Relaxed structures from a DFT study of EtCOOH adsorbed on amorphous HfO2 with 6.7 OH per nm²

They can include metastable forms and reference structures, such as a clean host or a free molecule. Learned potentials proposed many of the starting structures, and made any amorphous part.

A slab (C3H20Hf28O65), relaxed in r2SCAN+rVV10 with the first 49 atoms held:
116
Lattice="11.0452 0 0 -0.3012 10.8186 0 0 0 34" pbc="T T F"
H 3.936 6.808 5
O 4.146 7.473 5.655
H 0.503 1.544 6.021
H 2.618 3.776 6.006
O 1.034 0.885 6.479
O 1.971 3.436 6.627
H 6.892 8.544 6.691
O 1.544 9.102 6.869
O 9.528 8.735 7.066
Hf 3.057 7.979 7.209
H 4.377 10.627 7.22
O 2.018 6.307 7.3
O 4.565 9.685 7.311
O 6.901 8.257 7.61
Hf -0.088 9.996 7.559
O 10.165 4.413 7.75
Hf 2.333 1.742 7.914
O 4.261 1.958 7.916
Hf 1.026 4.792 7.981
H 6.879 6.044 7.958
O 9.872 0.572 8.287
O 6.962 5.309 8.578
O 7.571 2.533 8.751
Hf 8.725 8.243 8.782
O 1.72 0.124 8.932
Hf 5.617 9.168 9.042
O 1.548 3.061 9.13
Hf 8.717 4.309 9.109
O 3.958 7.954 9.117
Hf 5.618 2.347 9.356
O 9.403 6.454 9.389
O 10.53 9.066 9.431
O 5.564 0.263 9.567
Hf 8.797 1.012 9.78
O 7.66 9.826 9.836
O 0.983 5.385 9.872
O 5.046 4.194 9.951
O 6.887 7.56 9.973
O 9.74 2.813 10.215
Hf 6.206 5.764 10.69
O 1.466 8.172 10.661
Hf 0.733 10.249 10.7
Hf -0.152 6.857 10.828
Hf 0.517 3.438 10.92
O 7.726 4.499 10.956
O 4.279 2.079 11.061
O 6.846 1.814 11.203
Hf 3.387 7.977 11.179
O 5.192 9.052 11.168
O 9.952 0.153 11.257
O 0.975 1.478 11.327
O 4.175 6.113 11.334
O 2.776 10.165 11.541
Hf 5.191 0.306 11.646
O 10.295 5.038 11.59
Hf 4.028 3.993 11.78
O 9.404 8.085 11.8
Hf 7.384 8.723 11.761
O 2.081 3.882 12.164
O 6.741 6.907 12.481
O 6.688 10.461 12.545
Hf 7.478 3.113 12.613
O 5.784 4.26 12.601
O 0.424 9.898 12.723
O 0.384 6.867 12.925
Hf 10.776 1.063 12.952
O 8.852 1.7 13.247
O -0.086 3.147 13.21
O 3.005 8.104 13.245
O 4.387 0.155 13.5
Hf 10.224 5.145 13.572
Hf 2.233 10.08 13.738
O 8.289 4.678 13.822
Hf 10.16 8.577 13.757
H 5.812 4.863 13.907
O 7.98 8.79 13.865
O 1.554 1.216 14.039
O 6.515 1.859 14.046
O 3.201 5.217 14.017
O 3.878 2.859 14.224
Hf 1.852 3.304 14.153
Hf 7.914 0.159 14.25
Hf 7.422 6.697 14.38
Hf 1.924 6.798 14.379
O 9.681 10.532 14.473
O 9.461 6.822 14.63
O 0.737 5.024 14.828
O 5.895 5.3 14.834
O 0.976 8.614 14.864
Hf 4.894 1.32 15.056
O 6.067 10.604 15.62
H 10.49 0.606 15.662
O 3.058 10.702 15.688
Hf 4.192 4.684 15.782
H 5.95 9.666 15.858
O 6.623 7.633 15.953
O 8.42 1.529 16.082
O 2.398 3.543 16.23
O 2.944 6.455 16.175
O 10.645 1.417 16.27
H 2.434 10.791 16.414
C 9.491 2.002 16.47
H 7.697 4.078 16.464
H 6.053 7.116 16.545
O 5.098 2.829 16.555
H 10.242 3.949 16.566
H 1.732 4.079 16.675
H 3.156 6.912 16.992
H 5.919 2.896 17.05
C 9.585 3.319 17.18
C 8.246 3.996 17.405
O 4.915 5.559 17.465
H 8.388 4.999 17.808
H 5.549 5.135 18.046
H 10.135 3.158 18.112
H 7.645 3.429 18.122

A slab (C3H20Hf28O65), relaxed in r2SCAN+rVV10 with the first 49 atoms held:
116
Lattice="11.0452 0 0 -0.3012 10.8186 0 0 0 34" pbc="T T F"
H 3.936 6.808 5
O 4.146 7.473 5.655
H 0.503 1.544 6.021
H 2.618 3.776 6.006
O 1.034 0.885 6.479
O 1.971 3.436 6.627
H 6.892 8.544 6.691
O 1.544 9.102 6.869
O 9.528 8.735 7.066
Hf 3.057 7.979 7.209
H 4.377 10.627 7.22
O 2.018 6.307 7.3
O 4.565 9.685 7.311
O 6.901 8.257 7.61
Hf -0.088 9.996 7.559
O 10.165 4.413 7.75
Hf 2.333 1.742 7.914
O 4.261 1.958 7.916
Hf 1.026 4.792 7.981
H 6.879 6.044 7.958
O 9.872 0.572 8.287
O 6.962 5.309 8.578
O 7.571 2.533 8.751
Hf 8.725 8.243 8.782
O 1.72 0.124 8.932
Hf 5.617 9.168 9.042
O 1.548 3.061 9.13
Hf 8.717 4.309 9.109
O 3.958 7.954 9.117
Hf 5.618 2.347 9.356
O 9.403 6.454 9.389
O 10.53 9.066 9.431
O 5.564 0.263 9.567
Hf 8.797 1.012 9.78
O 7.66 9.826 9.836
O 0.983 5.385 9.872
O 5.046 4.194 9.951
O 6.887 7.56 9.973
O 9.74 2.813 10.215
Hf 6.206 5.764 10.69
O 1.466 8.172 10.661
Hf 0.733 10.249 10.7
Hf -0.152 6.857 10.828
Hf 0.517 3.438 10.92
O 7.726 4.499 10.956
O 4.279 2.079 11.061
O 6.846 1.814 11.203
Hf 3.387 7.977 11.179
O 5.192 9.052 11.168
O 9.956 0.165 11.266
O 0.98 1.478 11.341
O 4.175 6.115 11.328
O 2.798 10.176 11.549
Hf 5.156 0.299 11.636
O 10.299 5.039 11.595
Hf 4.018 4.002 11.755
O 9.414 8.095 11.787
Hf 7.386 8.69 11.754
O 2.083 3.865 12.155
O 6.765 6.875 12.485
O 6.687 10.456 12.497
Hf 7.478 3.131 12.61
O 5.766 4.247 12.593
O 0.455 9.908 12.731
O 0.397 6.875 12.914
Hf 10.787 1.063 12.992
O -0.077 3.158 13.235
O 3.026 8.112 13.242
O 8.86 1.732 13.267
O 4.421 0.187 13.526
Hf 10.221 5.163 13.577
Hf 10.159 8.599 13.749
O 8.275 4.703 13.778
H 5.748 4.938 13.836
O 7.962 8.768 13.833
Hf 2.256 10.094 13.758
O 3.194 5.188 13.992
Hf 7.915 0.13 14.146
O 1.567 1.227 14.076
O 6.575 1.883 14.117
Hf 1.855 3.325 14.154
O 3.892 2.86 14.301
Hf 7.42 6.701 14.425
Hf 1.932 6.809 14.369
O 9.635 10.526 14.399
O 9.47 6.844 14.62
O 0.756 5.061 14.809
O 5.819 5.366 14.77
O 1.005 8.617 14.863
Hf 4.945 1.326 15.113
H 9.257 3.43 15.536
Hf 4.192 4.638 15.742
O 3.123 10.673 15.707
O 6.233 10.68 15.687
O 6.514 7.807 15.849
H 6.148 9.729 15.924
O 2.347 3.604 16.246
O 2.976 6.42 16.176
H 5.974 7.346 16.503
H 2.536 10.702 16.467
O 5.039 2.821 16.598
C 9.443 3.654 16.596
H 1.68 4.201 16.605
H 10.099 4.528 16.617
H 10.976 2.142 16.785
O 7.7 5.265 16.771
H 3.224 6.967 16.924
C 8.097 4.045 17.125
H 6.713 5.379 17.078
H 9.359 1.595 17.247
H 5.807 2.96 17.189
C 10.049 2.439 17.279
O 5.223 5.51 17.366
O 7.404 3.3 17.799
H 10.269 2.642 18.328
H 5.136 5.157 18.255
